Relaxed point defects in MgCdSi2P4 (I-4)

Each is one defect in a periodic cell, named by the atoms that it adds and removes. Nearby atoms may have rearranged, and its site needn't be the most stable one. Unless it was free, the lattice is the bulk crystal's, which may come from another functional.

In in place of one Si atom (Cd6InMg6P24Si11, charge -1), loosely relaxed in r2SCAN:
48
Lattice="-8.5529 2.851 -5.1773 -2.851 8.5529 5.1773 2.851 8.5529 -5.1773" pbc="T T T"
Cd -5.704 8.528 -7.863
P -4.156 10.123 -6.648
P -7.291 12.719 -6.582
P -7.147 6.89 -6.475
Si -5.703 5.711 -5.204
Mg -2.908 8.578 -5.19
Mg 2.83 8.551 -5.151
In -5.706 11.408 -5.192
Si -5.678 17.065 -5.188
Mg -2.818 14.217 -5.117
Mg -8.569 14.256 -5.134
P -1.251 9.989 -3.958
P -6.846 4.245 -3.946
P -4.561 7.154 -3.912
P 1.123 7.184 -3.884
P -6.821 15.617 -3.919
P -6.995 9.824 -3.767
P -4.403 12.925 -3.722
Si -5.652 2.805 -2.675
Cd -8.563 5.713 -2.662
Cd -2.859 5.72 -2.61
Si -0.073 8.624 -2.627
Si 0.007 14.247 -2.558
Si -5.752 8.487 -2.545
Cd -8.568 11.393 -2.523
Cd -2.805 11.399 -2.484
Si -5.637 14.297 -2.542
P -1.418 1.688 -1.261
P -4.306 4.025 -1.32
P -1.408 7.389 -1.284
P -4.29 9.67 -1.269
P -7.095 13.117 -1.285
P -7.105 7.278 -1.23
P -10.009 9.706 -1.214
P -1.38 13.106 -1.197
P -4.295 15.492 -1.199
Mg -5.66 11.419 -0.087
Si -2.891 2.866 -0.022
Mg -0.018 5.692 -0.014
Si -2.853 8.526 0.013
Si -2.855 14.286 0.014
P -1.719 4.319 1.236
P -7.312 9.995 1.172
P -4.012 7.102 1.312
P -1.692 9.977 1.298
P -4.02 12.809 1.26
Cd -5.715 8.566 2.589
Si -2.861 11.4 2.589

In in place of one Si atom (Cd6InMg6P24Si11, charge +1, atomic moments summing to 1 μB), relaxed in r2SCAN:
48
Lattice="-8.5529 2.851 -5.1773 -2.851 8.5529 5.1773 2.851 8.5529 -5.1773" pbc="T T T"
Cd -5.739 8.511 -7.873
P -4.178 10.124 -6.657
P -7.262 12.716 -6.605
P -7.145 6.895 -6.477
Si -5.719 5.711 -5.201
Mg -2.918 8.587 -5.152
Si -5.668 17.062 -5.178
In -5.706 11.418 -5.119
Mg -2.784 14.216 -5.119
P -6.861 4.238 -3.966
P -4.574 7.16 -3.911
P 1.147 7.191 -3.913
P -1.235 10 -3.943
P -6.83 15.606 -3.922
P -6.998 9.777 -3.751
P -4.399 12.974 -3.696
Si -5.662 2.82 -2.687
Cd -8.546 5.712 -2.694
Cd -2.858 5.709 -2.609
Si -0.056 8.599 -2.626
Si -5.743 8.461 -2.49
Cd -8.577 11.428 -2.518
Cd -2.802 11.377 -2.477
Si -5.653 14.334 -2.496
P -1.415 1.683 -1.281
P -4.314 4.02 -1.325
P -1.411 7.388 -1.296
P -9.988 9.674 -1.254
P -4.298 9.68 -1.254
P -7.088 13.119 -1.269
P -7.119 7.247 -1.214
P -1.394 13.129 -1.228
P -4.292 15.526 -1.184
Si -2.883 2.854 -0.043
Mg -0.044 5.673 -0.031
Si -2.835 8.536 0.012
Mg -5.663 11.426 -0.047
Mg -0.027 11.399 0.027
Si -2.867 14.3 0.019
P -1.724 4.302 1.224
P -7.316 9.979 1.193
P -4.003 7.115 1.294
P -1.687 9.987 1.3
P -4.014 12.819 1.261
Si -2.843 5.69 2.579
Cd -5.704 8.56 2.586
Si -2.864 11.41 2.587
Mg -2.859 8.551 5.152

In in place of one Si atom (Cd6InMg6P24Si11, atomic moments summing to 0.5 μB), relaxed in r2SCAN:
48
Lattice="-8.5529 2.851 -5.1773 -2.851 8.5529 5.1773 2.851 8.5529 -5.1773" pbc="T T T"
Mg -5.714 11.404 -10.326
Cd -5.721 8.513 -7.847
P -4.14 10.116 -6.638
P -7.289 12.722 -6.582
P -7.144 6.887 -6.457
Si -5.705 5.711 -5.183
Mg -2.91 8.564 -5.159
In -5.694 11.4 -5.17
Si -0.035 11.41 -5.196
Si -5.671 17.07 -5.178
Mg -2.791 14.23 -5.117
P -6.843 4.237 -3.934
P -4.564 7.151 -3.892
P 1.136 7.187 -3.876
P -1.243 9.991 -3.935
P -6.816 15.613 -3.911
P -7.011 9.829 -3.748
P -4.41 12.966 -3.711
Si -5.639 2.802 -2.675
Cd -8.548 5.708 -2.664
Cd -2.862 5.717 -2.595
Si -0.072 8.602 -2.61
Si 0.013 14.252 -2.57
Si -5.748 8.49 -2.536
Cd -8.575 11.408 -2.504
Cd -2.804 11.388 -2.477
Si -5.652 14.319 -2.493
P -4.306 4.018 -1.305
P -1.408 7.383 -1.272
P -4.299 9.681 -1.263
P -7.097 13.119 -1.26
P -1.414 1.683 -1.249
P -7.11 7.277 -1.226
P -10.011 9.694 -1.209
P -1.396 13.126 -1.212
P -4.287 15.508 -1.179
Mg -5.659 11.425 -0.065
Mg -0.019 5.688 -0.006
Si -2.841 8.542 0.013
Si -2.865 14.295 0.04
Mg -0.031 11.404 0.052
P -1.719 4.309 1.245
P -7.303 9.99 1.18
P -4.002 7.119 1.307
P -1.691 9.983 1.315
P -4.021 12.811 1.278
Cd -5.707 8.567 2.597
Si -2.863 11.403 2.604
